Relaxed structures from a DFT study of the gas-phase reaction Hf(CH3CH(CH3)O)4 + SiH3OH → Hf(CH3CH(CH3)O)3(OSiH3) + CH3CH(CH3)OH; second reactant: a molecular model of a lone silanol, in its smallest model, surface modeled: silica

They can include metastable forms and fragments. Learned potentials proposed many of the starting structures.

A free molecule (12 C, 28 H, 1 Hf and 4 O atoms, singlet), relaxed in ωB97X-D3(BJ):
45
pbc="F F F"
Hf 0.072 0.263 -0.397
C -1.513 -3.231 -0.447
H -1.73 -4.304 -0.566
H -2.464 -2.677 -0.484
H -1.061 -3.072 0.546
C -0.567 -2.735 -1.537
H -1.048 -2.886 -2.522
C 0.767 -3.476 -1.527
H 0.624 -4.554 -1.705
H 1.264 -3.348 -0.551
H 1.432 -3.078 -2.308
O -0.342 -1.354 -1.38
C 3.854 0.445 0.789
H 3.507 1.263 1.438
H 4.956 0.422 0.815
H 3.476 -0.506 1.2
C 3.341 0.641 -0.635
H 3.739 1.597 -1.025
C 3.78 -0.486 -1.566
H 4.879 -0.542 -1.631
H 3.403 -1.453 -1.195
H 3.379 -0.326 -2.578
O 1.939 0.732 -0.625
C -1.749 1.095 2.962
H -1.995 1.283 4.019
H -1.554 2.062 2.47
H -2.623 0.633 2.477
C -0.529 0.187 2.833
H -0.752 -0.779 3.326
C 0.714 0.79 3.482
H 1.578 0.121 3.353
H 0.558 0.957 4.56
H 0.954 1.758 3.011
O -0.274 -0.077 1.476
C -2.998 1.348 -2.357
H -2.388 0.839 -3.119
H -3.39 0.583 -1.665
H -3.851 1.834 -2.857
C -2.155 2.364 -1.591
H -1.782 3.124 -2.304
C -2.953 3.073 -0.5
H -3.804 3.626 -0.929
H -2.312 3.784 0.042
H -3.342 2.338 0.223
O -1.039 1.727 -1.02

A free molecule (9 C, 24 H, 1 Hf, 4 O and 1 Si atoms, singlet), relaxed in ωB97X-D3(BJ):
39
pbc="F F F"
Hf 1.186 -0.241 -0.19
C -1.63 -2.015 -2.451
H -2.372 -2.216 -3.24
H -0.984 -2.9 -2.346
H -2.165 -1.863 -1.5
C -0.796 -0.783 -2.787
H -0.274 -0.958 -3.747
C -1.646 0.477 -2.917
H -1.012 1.349 -3.137
H -2.389 0.372 -3.723
H -2.183 0.669 -1.973
O 0.187 -0.592 -1.799
C -0.496 -1.028 3.381
H -1.105 -0.181 3.025
H 0.451 -0.629 3.777
H -1.035 -1.525 4.203
C -0.227 -1.999 2.236
H 0.381 -2.84 2.619
C -1.514 -2.559 1.637
H -2.143 -1.737 1.257
H -2.091 -3.118 2.391
H -1.286 -3.235 0.799
O 0.521 -1.356 1.233
C -0.16 3.534 -0.564
H -0.487 4.561 -0.334
H 0.533 3.572 -1.418
H -1.043 2.945 -0.861
C 0.517 2.893 0.643
H 1.397 3.503 0.923
C -0.414 2.798 1.848
H 0.098 2.313 2.693
H -0.748 3.798 2.17
H -1.304 2.2 1.593
O 0.982 1.61 0.301
O 3.092 -0.633 -0.499
Si 4.66 -0.965 -0.749
H 4.814 -2.238 -1.507
H 5.31 0.124 -1.53
H 5.381 -1.104 0.547

The products' complex (12 C, 32 H, 1 Hf, 5 O and 1 Si atoms, singlet), relaxed in ωB97X-D3(BJ):
51
pbc="F F F"
Hf 0.725 -0.371 -0.097
C -1.585 -2.768 -2.468
H -0.573 -3.027 -2.813
H -1.791 -3.336 -1.547
H -2.305 -3.083 -3.24
C -1.693 -1.27 -2.201
H -1.478 -0.73 -3.144
C -3.085 -0.87 -1.718
H -3.328 -1.394 -0.78
H -3.133 0.213 -1.531
H -3.85 -1.127 -2.468
O -0.732 -0.881 -1.254
C -0.397 2.565 -2.081
H 0.588 2.503 -2.57
H -0.931 3.44 -2.485
H -0.966 1.657 -2.337
C -0.231 2.669 -0.566
H 0.34 3.591 -0.339
C -1.573 2.744 0.157
H -2.151 3.625 -0.165
H -1.42 2.806 1.246
H -2.167 1.84 -0.055
O 0.516 1.577 -0.082
C 3.563 2.308 1.161
H 4.368 2.119 0.431
H 2.681 2.685 0.623
H 3.919 3.081 1.86
C 3.201 1.04 1.919
H 4.094 0.637 2.429
C 2.089 1.24 2.934
H 2.42 1.943 3.713
H 1.82 0.284 3.404
H 1.196 1.652 2.441
O 2.756 0.017 0.997
C -1.913 -0.519 2.436
H -1.455 0.414 2.798
H -2.321 -0.334 1.428
H -2.75 -0.779 3.104
C -0.873 -1.637 2.381
H -0.49 -1.809 3.406
C -1.464 -2.944 1.86
H -1.856 -2.797 0.841
H -0.689 -3.725 1.821
H -2.285 -3.297 2.505
O 0.214 -1.244 1.579
O 2.214 -1.106 -1.268
H 3.419 -0.179 0.319
Si 2.31 -1.708 -2.771
H 2.018 -3.17 -2.797
H 3.684 -1.51 -3.318
H 1.352 -1.037 -3.698

The reactants' complex (12 C, 32 H, 1 Hf, 5 O and 1 Si atoms, singlet), relaxed in ωB97X-D3(BJ):
51
pbc="F F F"
Hf 0.126 0.751 0.37
C -2.104 -2.46 0.073
H -2.65 -3.359 -0.254
H -2.834 -1.655 0.25
H -1.604 -2.684 1.029
C -1.075 -2.032 -0.97
H -1.603 -1.83 -1.924
C -0.028 -3.113 -1.223
H -0.497 -4.035 -1.601
H 0.504 -3.353 -0.288
H 0.711 -2.77 -1.963
O -0.446 -0.846 -0.562
C 3.42 -1.246 0.078
H 3.564 -1.171 1.167
H 4.318 -1.708 -0.361
H 2.558 -1.905 -0.114
C 3.163 0.134 -0.52
H 4.038 0.779 -0.314
C 2.941 0.077 -2.029
H 3.821 -0.337 -2.547
H 2.07 -0.559 -2.258
H 2.747 1.085 -2.426
O 2.045 0.726 0.103
C -0.396 0.044 4.579
H -0.481 -0.683 5.403
H 0.55 0.598 4.7
H -1.228 0.76 4.657
C -0.423 -0.656 3.224
H -1.378 -1.211 3.136
C 0.729 -1.645 3.062
H 0.686 -2.129 2.073
H 0.696 -2.43 3.834
H 1.693 -1.117 3.143
O -0.383 0.305 2.197
C -0.85 1.326 -3.138
H 0.07 1.912 -3.287
H -0.57 0.3 -2.852
H -1.396 1.287 -4.093
C -1.709 1.963 -2.053
H -1.963 2.993 -2.366
C -3.003 1.208 -1.779
H -3.627 1.162 -2.685
H -3.576 1.711 -0.986
H -2.785 0.179 -1.455
O -0.956 2.083 -0.846
O 0.135 2.899 1.001
H 0.505 3.357 1.759
Si -0.744 3.899 -0.119
H -0.134 4.273 -1.425
H -2.231 3.973 -0.079
H -0.416 5.149 0.681
